Relaxed structures: P63mc ZnO(11-20) on I-42d AgAlTe2(101)

3 cells of ZnO(11-20) on 2 of AgAlTe2(101), with [1-10-1] along [11-1]; the film is strained by +3.0% and −4.2% in the plane and +0.5% along its normal. The learned potential PET-MAD placed the film on the substrate, for up to three pairs of terminations. DFT then relaxed up to 6 Å on each side of the interface, with the rest of the substrate held and the rest of the film rigid, and the same atoms of each slab alone.

The strained slab of P63mc ZnO(11-20) alone (84 O and 84 Zn atoms), relaxed in r2SCAN+rVV10:
168
Lattice="-3.1689 6.7986 0 -9.5066 -6.7986 0 0 0 34.56" pbc="T T F"
O -8.69 -0.96 6.724
O -4.156 -0.155 6.731
O -1.296 1.306 6.724
O -9.437 2.111 6.731
O -6.577 3.572 6.724
O -2.043 4.378 6.731
Zn -10.227 -3.729 6.972
Zn -5.261 -3.125 6.965
Zn -2.833 -1.463 6.972
Zn -10.543 -0.859 6.965
Zn -8.114 0.803 6.972
Zn -3.149 1.407 6.965
Zn -7.371 -4.809 8.31
Zn -8.013 -1.828 8.312
Zn -5.258 -0.277 8.31
Zn -0.619 0.438 8.313
Zn -5.901 2.704 8.312
Zn -3.146 4.256 8.31
O -8.899 -3.591 8.367
O -6.075 -2.071 8.369
O -11.356 0.195 8.369
O -6.786 0.942 8.367
O -3.962 2.461 8.369
O -4.674 5.474 8.367
Zn -10.004 -3.695 10.003
Zn -5.389 -2.952 10.001
Zn -2.61 -1.428 10.003
O -8.723 -0.955 9.966
Zn -10.67 -0.685 10.001
O -4.142 -0.197 9.967
Zn -7.891 0.838 10.003
O -1.329 1.311 9.966
Zn -3.276 1.581 10.001
O -9.424 2.069 9.967
O -6.611 3.577 9.966
O -2.03 4.335 9.967
Zn -7.349 -4.826 11.591
O -8.883 -3.6 11.602
O -6.092 -2.077 11.603
Zn -8.037 -1.812 11.592
Zn -5.237 -0.294 11.591
O -11.373 0.189 11.603
Zn -0.643 0.454 11.592
O -6.771 0.933 11.602
O -3.979 2.455 11.603
Zn -5.924 2.72 11.592
Zn -3.124 4.239 11.591
O -4.658 5.465 11.602
Zn -9.991 -3.697 13.216
Zn -5.397 -2.95 13.217
Zn -2.597 -1.431 13.216
O -8.731 -0.951 13.217
Zn -10.678 -0.684 13.217
O -4.136 -0.204 13.216
Zn -7.879 0.835 13.216
O -1.337 1.315 13.217
Zn -3.284 1.582 13.217
O -9.417 2.062 13.216
O -6.618 3.582 13.217
O -2.023 4.329 13.216
Zn -7.35 -4.83 14.84
O -8.889 -3.603 14.84
O -6.09 -2.084 14.841
Zn -8.038 -1.817 14.841
Zn -5.238 -0.298 14.84
O -11.372 0.182 14.841
Zn -0.643 0.449 14.841
O -6.776 0.929 14.84
O -3.978 2.449 14.841
Zn -5.925 2.716 14.841
Zn -3.125 4.234 14.84
O -4.664 5.462 14.84
Zn -9.991 -3.697 16.464
Zn -5.397 -2.95 16.465
Zn -2.597 -1.431 16.464
O -8.731 -0.951 16.465
Zn -10.678 -0.684 16.465
O -4.136 -0.204 16.464
Zn -7.879 0.835 16.464
O -1.337 1.315 16.465
Zn -3.284 1.582 16.465
O -9.417 2.062 16.464
O -6.618 3.582 16.465
O -2.023 4.329 16.464
Zn -7.35 -4.83 18.088
O -8.889 -3.603 18.088
O -6.09 -2.084 18.089
Zn -8.038 -1.817 18.089
Zn -5.238 -0.298 18.088
O -11.372 0.182 18.089
Zn -0.643 0.449 18.089
O -6.776 0.929 18.088
O -3.978 2.449 18.089
Zn -5.925 2.716 18.089
Zn -3.125 4.234 18.088
O -4.664 5.462 18.088
Zn -9.991 -3.697 19.712
Zn -5.397 -2.95 19.713
Zn -2.597 -1.431 19.712
O -8.731 -0.951 19.713
Zn -10.678 -0.684 19.713
O -4.136 -0.204 19.712
Zn -7.879 0.835 19.712
O -1.337 1.315 19.713
Zn -3.284 1.582 19.713
O -9.417 2.062 19.712
O -6.618 3.582 19.713
O -2.023 4.329 19.712
Zn -7.35 -4.83 21.336
O -8.889 -3.603 21.336
O -6.09 -2.084 21.336
Zn -8.038 -1.817 21.337
Zn -5.238 -0.298 21.336
O -11.372 0.182 21.336
Zn -0.643 0.449 21.337
O -6.776 0.929 21.336
O -3.978 2.449 21.336
Zn -5.925 2.716 21.337
Zn -3.125 4.234 21.336
O -4.664 5.462 21.336
Zn -9.991 -3.697 22.96
Zn -5.397 -2.95 22.96
Zn -2.597 -1.431 22.96
O -8.731 -0.951 22.96
Zn -10.678 -0.684 22.96
O -4.136 -0.204 22.96
Zn -7.879 0.835 22.96
O -1.337 1.315 22.96
Zn -3.284 1.582 22.96
O -9.417 2.062 22.96
O -6.618 3.582 22.96
O -2.023 4.329 22.96
Zn -7.37 -4.836 24.555
O -8.902 -3.607 24.588
O -6.082 -2.102 24.591
Zn -8.029 -1.83 24.558
Zn -5.258 -0.304 24.555
O -11.364 0.164 24.591
Zn -0.635 0.436 24.558
O -6.789 0.925 24.588
O -3.97 2.431 24.591
Zn -5.916 2.702 24.558
Zn -3.145 4.229 24.555
O -4.677 5.458 24.588
Zn -10.016 -3.687 26.25
Zn -5.374 -2.975 26.246
Zn -2.622 -1.421 26.25
O -8.716 -0.95 26.189
Zn -10.655 -0.709 26.246
O -4.151 -0.204 26.189
Zn -7.903 0.846 26.25
O -1.322 1.316 26.189
Zn -3.261 1.557 26.246
O -9.432 2.062 26.189
O -6.603 3.582 26.189
O -2.038 4.329 26.189
Zn -7.599 -4.874 27.573
Zn -7.896 -2.009 27.584
Zn -5.486 -0.341 27.573
Zn -0.502 0.258 27.584
Zn -5.784 2.524 27.584
Zn -3.373 4.191 27.573
O -8.911 -3.563 27.827
O -6.047 -2.106 27.835
O -11.329 0.16 27.835
O -6.798 0.969 27.827
O -3.935 2.426 27.835
O -4.686 5.502 27.827

The interface (16 Ag, 16 Al, 84 O, 32 Te and 84 Zn atoms), relaxed in r2SCAN+rVV10:
232
Lattice="-3.1689 6.7986 0 -9.5066 -6.7986 0 0 0 57.6" pbc="T T F"
Te -11.02 1.178 6.939
Te -4.682 1.178 6.939
Te -7.873 -1.415 7.897
Te -4.704 5.383 7.897
Al -6.754 -3.708 8.19
Al -3.585 3.091 8.19
Al -9.503 -6.289 8.815
Al -6.334 0.51 8.815
Te -7.792 2.64 9.545
Te -1.454 2.64 9.545
Ag -9.36 -1.937 10.193
Ag -3.022 -1.937 10.193
Te -11.242 -0.021 10.965
Te -4.904 -0.021 10.965
Ag -9.527 2.061 11.644
Ag -3.189 2.061 11.644
Te -7.922 -2.596 12.486
Te -4.753 4.203 12.486
Al -6.338 -0.587 13.074
Al -3.169 6.212 13.074
Te -7.794 1.482 13.774
Te -1.456 1.482 13.774
Al -9.507 -3.247 14.475
Al -6.338 3.551 14.475
Te -11.091 -1.238 15.062
Te -4.753 -1.238 15.062
Ag -9.507 0.89 15.877
Ag -3.169 0.89 15.877
Te -8.051 -3.839 16.578
Te -4.882 2.959 16.578
Ag -6.338 -1.77 17.279
Ag -3.169 5.028 17.279
Te -7.922 0.359 18.094
Te -1.584 0.359 18.094
Al -9.507 -4.431 18.681
Al -6.338 2.368 18.681
Te -10.963 -2.362 19.382
Te -4.625 -2.362 19.382
Al -9.507 -0.293 20.083
Al -3.169 -0.293 20.083
Te -7.922 -5.083 20.67
Te -4.753 1.716 20.67
Ag -6.338 -2.954 21.484
Ag -3.169 3.845 21.484
Te -8.051 -0.885 22.185
Te -1.713 -0.885 22.185
Ag -9.507 -5.615 22.886
Ag -6.338 1.184 22.886
Te -7.912 3.346 23.664
Te -1.553 3.334 23.666
Al -9.472 -1.476 24.316
Al -3.11 -1.5 24.304
Te -4.634 0.536 24.951
Te -10.886 0.62 25.064
Al -3.17 2.618 25.61
Al -6.195 -4.13 25.751
Te -4.548 4.768 26.226
Te -7.956 -2.167 26.392
Ag -6.428 0.036 26.974
Ag -12.292 -0.061 27.283
Te -1.86 1.692 27.585
Te -7.592 2.448 27.604
Ag -3.578 -1.684 27.892
Ag -10.029 -2.749 28.046
O -4.427 -0.39 29.506
Zn -3.624 1.396 29.494
O -9.423 -6.433 29.56
Zn -5.868 -3.539 29.616
O -7.172 -2.121 29.646
O -4.96 2.758 29.587
O -2.108 4.501 29.646
Zn -8.66 -4.663 29.688
Zn -6.323 -0.437 29.741
Zn -4.011 4.379 29.684
O -10.019 1.535 29.767
Zn -10.9 -0.483 29.895
O -4.614 -3.131 31.14
Zn -3.758 -1.34 31.11
O -6.998 0.722 31.138
Zn -6.158 2.532 31.059
O -4.971 5.293 31.148
Zn -8.282 -2.054 31.225
Zn -1.017 0.298 31.172
O -2.505 1.555 31.158
Zn -1.68 3.348 31.171
O -9.259 -3.763 31.261
Zn -8.923 1.005 31.31
O -9.735 -0.789 31.397
O -4.4 -0.417 32.75
O -9.353 -6.442 32.787
Zn -8.479 -4.672 32.833
Zn -5.651 -3.121 32.815
Zn -6.34 -0.109 32.821
Zn -3.595 1.403 32.773
O -5.141 2.619 32.785
O -2.367 4.156 32.836
Zn -4.314 4.413 32.798
O -7.177 -1.897 32.852
Zn -10.998 -0.883 32.888
O -9.702 1.909 32.867
O -9.2 -3.784 34.433
O -4.569 -3.021 34.446
Zn -8.329 -2.006 34.425
Zn -3.737 -1.229 34.418
Zn -0.944 0.273 34.42
O -7.056 0.757 34.423
O -2.494 1.483 34.415
Zn -6.212 2.549 34.417
Zn -1.643 3.267 34.428
O -4.963 5.288 34.43
O -9.851 -0.769 34.469
Zn -9 1.011 34.455
O -9.346 -6.431 36.051
Zn -8.495 -4.645 36.052
Zn -5.695 -3.126 36.051
O -7.234 -1.899 36.051
Zn -10.977 -0.86 36.051
O -4.435 -0.379 36.051
Zn -6.382 -0.112 36.052
Zn -3.582 1.406 36.051
O -9.716 1.887 36.051
O -5.121 2.634 36.051
O -2.322 4.153 36.051
Zn -4.27 4.42 36.052
O -9.188 -3.779 37.675
O -4.593 -3.032 37.674
Zn -8.336 -1.993 37.675
Zn -3.741 -1.246 37.675
O -9.874 -0.766 37.674
Zn -0.942 0.273 37.675
O -7.076 0.754 37.675
Zn -9.023 1.021 37.675
O -2.48 1.501 37.674
Zn -6.223 2.54 37.675
Zn -1.629 3.287 37.675
O -4.963 5.286 37.675
O -9.346 -6.431 39.298
Zn -8.495 -4.645 39.299
Zn -5.695 -3.126 39.298
O -7.234 -1.899 39.298
Zn -10.976 -0.86 39.298
O -4.435 -0.379 39.299
Zn -6.382 -0.112 39.299
Zn -3.582 1.406 39.298
O -9.716 1.887 39.299
O -5.121 2.634 39.298
O -2.322 4.153 39.299
Zn -4.27 4.42 39.299
O -9.188 -3.779 40.923
O -4.593 -3.032 40.922
Zn -8.336 -1.993 40.922
Zn -3.741 -1.246 40.923
O -9.874 -0.766 40.922
Zn -0.942 0.273 40.922
O -7.076 0.754 40.923
Zn -9.023 1.021 40.923
O -2.48 1.501 40.922
Zn -6.223 2.54 40.922
Zn -1.629 3.287 40.923
O -4.963 5.286 40.923
O -9.346 -6.431 42.546
Zn -8.495 -4.645 42.547
Zn -5.695 -3.126 42.546
O -7.234 -1.899 42.546
Zn -10.976 -0.86 42.546
O -4.435 -0.379 42.547
Zn -6.382 -0.112 42.547
Zn -3.582 1.406 42.546
O -9.716 1.887 42.547
O -5.121 2.634 42.546
O -2.322 4.153 42.547
Zn -4.27 4.42 42.547
O -9.188 -3.779 44.171
O -4.593 -3.032 44.17
Zn -8.336 -1.993 44.17
Zn -3.741 -1.246 44.171
O -9.874 -0.766 44.17
Zn -0.942 0.273 44.17
O -7.076 0.754 44.171
Zn -9.023 1.021 44.171
O -2.48 1.501 44.17
Zn -6.223 2.54 44.17
Zn -1.629 3.287 44.171
O -4.963 5.286 44.171
O -9.346 -6.431 45.794
Zn -8.495 -4.645 45.795
Zn -5.695 -3.126 45.794
O -7.234 -1.899 45.794
Zn -10.976 -0.86 45.794
O -4.435 -0.379 45.795
Zn -6.382 -0.112 45.795
Zn -3.582 1.406 45.794
O -9.716 1.887 45.795
O -5.121 2.634 45.794
O -2.322 4.153 45.795
Zn -4.27 4.42 45.795
O -9.18 -3.797 47.426
O -4.606 -3.036 47.422
Zn -8.355 -1.998 47.39
Zn -3.733 -1.259 47.393
O -9.887 -0.769 47.422
Zn -0.962 0.268 47.39
O -7.068 0.736 47.426
Zn -9.014 1.007 47.393
O -2.493 1.497 47.422
Zn -6.243 2.534 47.39
Zn -1.62 3.274 47.393
O -4.955 5.268 47.426
O -9.361 -6.431 49.023
O -7.248 -1.899 49.023
O -4.42 -0.379 49.023
O -9.701 1.887 49.023
O -5.136 2.634 49.023
O -2.307 4.153 49.023
Zn -8.472 -4.67 49.081
Zn -5.72 -3.115 49.084
Zn -11.001 -0.849 49.084
Zn -6.359 -0.138 49.081
Zn -3.607 1.417 49.084
Zn -4.247 4.395 49.081
Zn -8.584 -2.036 50.408
Zn -3.6 -1.437 50.418
Zn -1.19 0.23 50.408
Zn -8.882 0.829 50.418
Zn -6.471 2.497 50.408
Zn -1.488 3.095 50.418
O -9.145 -3.801 50.669
O -4.615 -2.992 50.661
O -9.896 -0.726 50.661
O -7.033 0.731 50.669
O -2.502 1.54 50.661
O -4.92 5.264 50.669
